Relaxed crystal structures

LiCaSb (F-43m), relaxed in r2SCAN:
{"group": "F-43m", "cell": {"a": 6.671}, "sites": [["Ca", "4b", 0.5, 0.5, 0.5], ["Li", "4c", 0.25, 0.25, 0.25], ["Sb", "4a", 0, 0, 0]]}

LiCaBi (P63/mmc), relaxed in r2SCAN:
{"group": "P6_3/mmc", "cell": {"a": 4.785, "c": 7.906}, "sites": [["Ca", "2a", 0, 0, 0], ["Li", "2d", "1/3", "2/3", 0.75], ["Bi", "2c", "1/3", "2/3", 0.25]]}
